Relaxed structures: R3m BaTiO3(11-20) on Fd-3m Y2Ti2O7(110)

3 cells of BaTiO3(11-20) on 1 of Y2Ti2O7(110), with [2-201] along [1-10]; the film is strained by +2.9% and +2.6% in the plane and −0.9% along its normal. The learned potential PET-MAD placed the film on the substrate, for up to three pairs of terminations. DFT then relaxed up to 6 Å on each side of the interface, with the rest of the substrate held and the rest of the film rigid, and the same atoms of each slab alone.

The interface (21 Ba, 147 O, 45 Ti and 24 Y atoms), relaxed in r2SCAN+rVV10:
237
Lattice="7.1271 0 0 0 10.0793 0 0 0 56" pbc="T T F"
O 2 2.576 7.113
O 5.124 2.575 7.11
Y 7.125 4.025 7.43
Ti 3.562 3.559 7.466
O 2.16 5.068 7.647
O 4.972 5.071 7.648
O 0.002 5.932 8.733
O 3.564 7.019 9.045
O 0 9.928 9.005
O 3.562 0.152 9.054
Y 1.793 1.359 9.088
Y 5.333 1.358 9.088
O 7.126 2.785 9.126
Ti 1.869 6.147 9.138
Ti 5.257 6.149 9.137
O 3.563 3.017 9.182
O 1.45 7.645 10.399
O 5.677 7.645 10.399
O 2 5.03 10.569
O 5.125 5.031 10.568
Y 3.565 8.757 10.588
Ti 0 8.946 10.568
Ti 3.565 3.728 11.042
Y 0.001 3.649 11.084
O 1.444 0.04 11.2
O 5.68 0.04 11.197
O 2.118 2.55 11.244
O 5.009 2.55 11.245
O 3.563 4.652 12.639
Y 5.402 6.449 12.644
Y 1.722 6.451 12.642
O 3.562 7.64 12.582
O 7.126 8.039 12.646
O 3.566 0.519 12.709
Ti 1.795 1.181 12.678
Ti 5.347 1.183 12.678
O 0 2.076 12.691
O 7.125 5.097 12.697
O 1.461 0 14.123
O 5.666 0 14.123
O 2.103 2.52 14.123
O 5.024 2.52 14.123
Y 0 3.78 14.444
Ti 3.564 3.78 14.444
Ti 0 8.819 14.444
Y 3.564 8.819 14.444
O 2.103 5.04 14.765
O 5.024 5.04 14.765
O 1.461 7.559 14.765
O 5.666 7.559 14.765
O 3.564 0 16.226
Y 1.782 1.26 16.226
Y 5.345 1.26 16.226
O 0 2.52 16.226
O 3.564 2.974 16.226
O 0 5.494 16.226
Ti 1.782 6.3 16.226
Ti 5.345 6.3 16.226
O 3.564 7.106 16.226
O 0 9.625 16.226
O 2.103 5.04 17.686
O 5.024 5.04 17.686
O 1.461 7.559 17.686
O 5.666 7.559 17.686
Y 0 3.78 18.007
Ti 3.564 3.78 18.007
Ti 0 8.819 18.007
Y 3.564 8.819 18.007
O 1.461 0 18.328
O 5.666 0 18.328
O 2.103 2.52 18.328
O 5.024 2.52 18.328
O 3.564 0.454 19.789
Ti 1.782 1.26 19.789
Ti 5.345 1.26 19.789
O 0 2.066 19.789
O 3.564 4.586 19.789
O 0 5.04 19.789
Y 1.782 6.3 19.789
Y 5.345 6.3 19.789
O 3.564 7.559 19.789
O 0 8.013 19.789
O 1.461 0 21.25
O 5.666 0 21.25
O 2.103 2.52 21.25
O 5.024 2.52 21.25
Y 0 3.78 21.571
Ti 3.564 3.78 21.571
Ti 0 8.819 21.571
Y 3.564 8.819 21.571
O 2.103 5.04 21.892
O 5.024 5.04 21.892
O 1.461 7.559 21.892
O 5.666 7.559 21.892
O 3.536 0.027 23.342
Y 1.808 1.357 23.276
Y 5.285 1.375 23.346
O 3.553 2.999 23.348
Ti 5.356 6.259 23.312
O 3.565 7.09 23.329
O 0.003 2.574 23.395
O 0 5.507 23.352
Ti 1.789 6.242 23.354
O 0.025 9.654 23.357
O 1.412 7.628 24.682
O 5.656 7.581 24.748
O 2.181 5.085 24.824
O 5.025 5.106 24.856
Y 3.482 8.668 25.029
Ti 7.108 8.715 25.004
O 5.596 0.005 25.337
Y 0.047 3.828 25.311
Ti 3.596 3.917 25.364
O 2.103 2.613 25.533
O 5.047 2.6 25.46
O 1.431 10.049 25.55
Ti 5.417 1.155 26.689
Ti 1.696 1.257 26.773
O 3.564 0.763 26.938
O 7.108 2.062 26.895
Y 5.35 6.321 26.862
O 3.628 7.695 26.89
O 6.966 8.007 26.905
O 0.059 5.173 26.973
O 3.676 4.658 27.083
Y 1.941 6.066 27.542
O 5.782 0.043 28.181
Ti 0.276 8.959 28.39
O 1.44 0.366 28.503
Y 3.629 9.289 28.608
O 1.811 7.917 28.727
O 4.602 6.763 29.331
O 1.704 5.063 29.632
O 3.798 1.354 29.727
O 6.672 8.446 29.971
Ba 4.1 4.316 30.584
Ti 5.252 7.479 30.841
Ba 6.257 0.883 30.861
O 4.089 8.981 30.855
O 1.54 2.584 31.001
Ti 0.72 4.43 31.017
O 6.503 5.727 31.039
Ti 2.749 1.2 31.139
Ba 1.679 7.523 31.179
O 6.303 3.292 32.24
O 1.61 10.062 32.202
O 4.1 6.579 32.29
O 3.954 1.728 32.401
O 1.738 5.005 32.388
O 6.487 8.384 32.538
O 6.44 0.827 33.708
Ti 5.282 2.758 33.703
Ba 4.05 9.316 33.732
Ti 0.403 9.443 33.707
Ba 1.673 2.612 33.835
O 4.103 4.17 33.768
Ti 3.023 6.012 33.79
Ba 6.498 5.987 33.769
O 1.87 7.436 33.817
O 1.675 0.003 35.075
O 6.437 3.363 35.076
O 4.148 6.682 35.121
O 4.055 1.66 35.18
O 1.715 5.003 35.188
O 6.454 8.421 35.209
Ba 6.485 0.949 36.551
Ti 2.942 1.048 36.551
O 1.773 2.474 36.553
Ba 4.109 4.309 36.551
Ti 0.566 4.408 36.551
O 6.525 5.834 36.553
Ba 1.733 7.669 36.551
Ti 5.318 7.768 36.551
O 4.149 9.194 36.553
O 4.055 1.668 37.939
O 1.68 5.028 37.939
O 6.431 8.387 37.939
O 6.433 3.344 37.973
O 4.057 6.704 37.973
O 1.681 10.064 37.973
O 6.525 0.794 39.355
Ba 1.733 2.629 39.354
Ti 5.318 2.728 39.353
O 4.149 4.154 39.355
Ba 6.485 5.989 39.354
Ti 2.942 6.088 39.353
O 1.773 7.514 39.355
Ba 4.109 9.349 39.354
Ti 0.566 9.448 39.353
O 6.431 3.348 40.741
O 4.055 6.707 40.741
O 1.68 10.067 40.741
O 4.057 1.664 40.775
O 1.681 5.024 40.775
O 6.433 8.384 40.775
Ba 6.485 0.949 42.156
Ti 2.942 1.048 42.155
O 1.773 2.474 42.157
Ba 4.109 4.309 42.156
Ti 0.566 4.408 42.155
O 6.525 5.834 42.157
Ba 1.733 7.669 42.156
Ti 5.318 7.768 42.155
O 4.149 9.194 42.157
O 4.055 1.668 43.543
O 1.68 5.028 43.543
O 6.431 8.387 43.543
O 6.433 3.344 43.577
O 4.057 6.704 43.577
O 1.681 10.064 43.577
Ba 1.714 2.62 44.923
Ba 6.465 5.98 44.923
Ba 4.089 9.34 44.923
O 6.522 0.802 44.985
Ti 5.312 2.74 44.987
O 4.146 4.162 44.985
Ti 2.937 6.099 44.987
O 1.77 7.522 44.985
Ti 0.561 9.459 44.987
O 4.048 1.666 46.239
O 1.673 5.026 46.239
O 6.424 8.386 46.239
O 6.354 3.269 46.451
O 3.979 6.628 46.451
O 1.603 9.988 46.451
Ti 3.062 1.11 47.656
O 1.679 2.43 47.713
Ti 0.686 4.47 47.656
O 6.431 5.79 47.713
Ti 5.437 7.829 47.656
O 4.055 9.149 47.713
Ba 6.449 0.921 47.862
Ba 4.073 4.281 47.862
Ba 1.698 7.64 47.862
O 4.122 1.706 48.891
O 1.747 5.066 48.891
O 6.498 8.426 48.891

The strained slab of R3m BaTiO3(11-20) alone (21 Ba, 63 O and 21 Ti atoms), relaxed in r2SCAN+rVV10:
105
Lattice="7.1271 0 0 0 10.0793 0 0 0 33.6" pbc="T T F"
O 3.828 1.511 7.237
O 1.803 5.128 7.325
O 6.759 8.486 7.319
Ba 6.201 0.833 8.255
Ba 1.92 7.654 8.302
Ba 4.095 4.277 8.372
O 6.381 5.769 8.379
O 4.272 8.876 8.438
O 1.528 2.598 8.498
Ti 0.718 4.482 8.51
Ti 5.688 7.702 8.452
Ti 2.79 1.234 8.59
O 1.625 10.013 9.623
O 6.269 3.278 9.745
O 4.006 6.511 9.812
O 3.959 1.699 9.907
O 1.613 5.047 9.971
O 6.54 8.287 9.969
O 6.499 0.75 11.136
Ti 5.267 2.726 11.204
O 4.079 4.122 11.244
Ti 2.942 6.079 11.229
O 1.815 7.546 11.207
Ba 4.117 9.287 11.202
Ti 0.557 9.425 11.165
Ba 1.65 2.627 11.306
Ba 6.456 5.954 11.276
O 1.691 10.075 12.525
O 6.428 3.328 12.572
O 4.088 6.697 12.609
O 4.056 1.628 12.665
O 1.673 5.013 12.682
O 6.445 8.387 12.671
Ba 6.471 0.937 14.029
Ti 2.929 1.036 14.028
O 1.76 2.462 14.031
Ba 4.096 4.297 14.029
Ti 0.553 4.396 14.028
O 6.511 5.822 14.031
Ba 1.72 7.657 14.029
Ti 5.304 7.755 14.028
O 4.136 9.181 14.031
O 4.042 1.655 15.416
O 1.666 5.015 15.416
O 6.418 8.375 15.416
O 6.419 3.332 15.45
O 4.044 6.691 15.45
O 1.668 10.051 15.45
O 6.511 0.782 16.833
Ba 1.72 2.617 16.831
Ti 5.304 2.716 16.831
O 4.136 4.142 16.833
Ba 6.471 5.977 16.831
Ti 2.929 6.075 16.831
O 1.76 7.501 16.833
Ba 4.096 9.336 16.831
Ti 0.553 9.435 16.831
O 6.418 3.335 18.219
O 4.042 6.695 18.219
O 1.666 10.055 18.219
O 4.044 1.652 18.253
O 1.668 5.012 18.253
O 6.419 8.371 18.253
Ba 6.471 0.937 19.634
Ti 2.929 1.036 19.633
O 1.76 2.462 19.635
Ba 4.096 4.297 19.634
Ti 0.553 4.396 19.633
O 6.511 5.822 19.635
Ba 1.72 7.657 19.634
Ti 5.304 7.755 19.633
O 4.136 9.181 19.635
O 4.042 1.655 21.021
O 1.666 5.015 21.021
O 6.418 8.375 21.021
O 6.419 3.332 21.055
O 4.044 6.691 21.055
O 1.668 10.051 21.055
Ba 1.7 2.608 22.4
Ba 6.452 5.968 22.4
Ba 4.076 9.327 22.4
O 6.508 0.79 22.462
Ti 5.299 2.727 22.464
O 4.132 4.149 22.462
Ti 2.923 6.087 22.464
O 1.757 7.509 22.462
Ti 0.547 9.447 22.464
O 4.035 1.654 23.716
O 1.659 5.013 23.716
O 6.41 8.373 23.716
O 6.341 3.256 23.929
O 3.965 6.616 23.929
O 1.589 9.976 23.929
Ti 3.048 1.097 25.133
Ti 0.673 4.457 25.133
Ti 5.424 7.817 25.133
O 1.666 2.417 25.191
O 6.417 5.777 25.191
O 4.042 9.137 25.191
Ba 6.436 0.908 25.34
Ba 4.06 4.268 25.34
Ba 1.684 7.628 25.34
O 4.109 1.694 26.369
O 1.733 5.053 26.369
O 6.485 8.413 26.369
